Relaxed crystal structures

Sr2Pd3P3 (Immm), relaxed in r2SCAN:
{"group": "Immm", "cell": {"a": 4.206, "b": 4.237, "c": 34.346}, "sites": [["Sr", "4i", 0, 0, 0.1775], ["Sr", "4j", 0.5, 0, 0.0726], ["Pd", "2a", 0, 0, 0], ["Pd", "2c", 0.5, 0.5, 0], ["Pd", "4j", 0.5, 0, 0.2507], ["Pd", "4j", 0.5, 0, 0.3899], ["P", "4i", 0, 0, 0.2888], ["P", "4i", 0, 0, 0.3545], ["P", "4j", 0.5, 0, 0.46]]}

BaLaPd2P2 (P21), relaxed in r2SCAN:
{"group": "P2_1", "cell": {"a": 6.575, "b": 6.437, "c": 6.492, "beta": 92.21}, "sites": [["Ba", "2a", 0.097, 0.118, 0.8566], ["La", "2a", 0.4193, 0.9241, 0.3359], ["Pd", "2a", 0.4124, 0.42, 0.1648], ["Pd", "2a", 0.0963, 0.6041, 0.6457], ["P", "2a", 0.8055, 0.82, 0.5707], ["P", "2a", 0.6697, 0.1863, 0.0737]]}

Ba4Pd3P5 (R3), relaxed in r2SCAN:
{"group": "R3", "cell": {"a": 9.269, "c": 11.484}, "sites": [["Ba", "3a", 0, 0, 0.115], ["Ba", "9b", 0.7621, 0.0119, 0.629], ["Pd", "9b", 0.576, 0.6358, 0.5323], ["P", "3a", 0, 0, 0.4208], ["P", "3a", 0, 0, 0.8319], ["P", "9b", 0.2668, 0.0621, 0.3855]]}

Ba4Pd3Si2P3 (R3), relaxed in r2SCAN:
{"group": "R3", "cell": {"a": 9.252, "c": 11.769}, "sites": [["Ba", "3a", 0, 0, 0.115], ["Ba", "9b", 0.7545, 0.0106, 0.6201], ["Pd", "9b", 0.5703, 0.635, 0.5245], ["Si", "3a", 0, 0, 0.4196], ["Si", "3a", 0, 0, 0.8374], ["P", "9b", 0.2705, 0.059, 0.3787]]}

Ba4Pd4P3 (R3), relaxed in r2SCAN:
{"group": "R3", "cell": {"a": 9.356, "c": 11.77}, "sites": [["Ba", "3a", 0, 0, 0.115], ["Ba", "9b", 0.7478, 0.0099, 0.6397], ["Pd", "3a", 0, 0, 0.413], ["Pd", "9b", 0.5941, 0.6202, 0.5461], ["P", "9b", 0.2784, 0.0618, 0.3997]]}

Ba3Pd2ZnP3 (P-62m), relaxed in r2SCAN:
{"group": "P-62m", "cell": {"a": 7.369, "c": 4.682}, "sites": [["Ba", "3g", 0.6511, 0, 0.5], ["Pd", "2c", "1/3", "2/3", 0], ["Zn", "1a", 0, 0, 0], ["P", "3f", 0.3251, 0, 0]]}

Ba4Pd3ZnP4 (R3), relaxed in r2SCAN:
{"group": "R3", "cell": {"a": 9.326, "c": 11.584}, "sites": [["Ba", "3a", 0, 0, 0.108], ["Ba", "9b", 0.7595, 0.0213, 0.6396], ["Zn", "3a", 0, 0, 0.403], ["Pd", "9b", 0.5689, 0.6356, 0.5397], ["P", "3a", 0, 0, 0.8374], ["P", "9b", 0.281, 0.0651, 0.3976]]}

SrPaPd2P2 (P-3m1), relaxed in r2SCAN:
{"group": "P-3m1", "cell": {"a": 4.214, "c": 8.002}, "sites": [["Pa", "1a", 0, 0, 0], ["Sr", "1b", 0, 0, 0.5], ["P", "2d", "1/3", "2/3", 0.2244], ["Pd", "2d", "1/3", "2/3", 0.7775]]}

LaThPd2P2 (P-3m1), relaxed in r2SCAN:
{"group": "P-3m1", "cell": {"a": 4.214, "c": 8.132}, "sites": [["Th", "1a", 0, 0, 0], ["La", "1b", 0, 0, 0.5], ["P", "2d", "1/3", "2/3", 0.2552], ["Pd", "2d", "1/3", "2/3", 0.7699]]}

BaTh2Pd3P3 (P-6m2), relaxed in r2SCAN:
{"group": "P-6m2", "cell": {"a": 4.254, "c": 12.472}, "sites": [["Ba", "1a", 0, 0, 0], ["Th", "2g", 0, 0, 0.3369], ["P", "2h", "1/3", "2/3", 0.1891], ["Pd", "2i", "2/3", "1/3", 0.1928], ["Pd", "1d", "1/3", "2/3", 0.5], ["P", "1f", "2/3", "1/3", 0.5]]}

Ba2Th3Pd5P5 (P3m1), relaxed in r2SCAN:
{"group": "P3m1", "cell": {"a": 4.271, "c": 20.817}, "sites": [["P", "1c", "2/3", "1/3", 0], ["Pd", "1b", "1/3", "2/3", 0.0009], ["Th", "1a", 0, 0, 0.0979], ["P", "1b", "1/3", "2/3", 0.1862], ["Pd", "1c", "2/3", "1/3", 0.1835], ["Ba", "1a", 0, 0, 0.2992], ["P", "1b", "1/3", "2/3", 0.414], ["Pd", "1c", "2/3", "1/3", 0.4088], ["Th", "1a", 0, 0, 0.5005], ["P", "1c", "2/3", "1/3", 0.5867], ["Pd", "1b", "1/3", "2/3", 0.5929], ["Ba", "1a", 0, 0, 0.7017], ["P", "1b", "1/3", "2/3", 0.8163], ["Pd", "1c", "2/3", "1/3", 0.8162], ["Th", "1a", 0, 0, 0.9031]]}
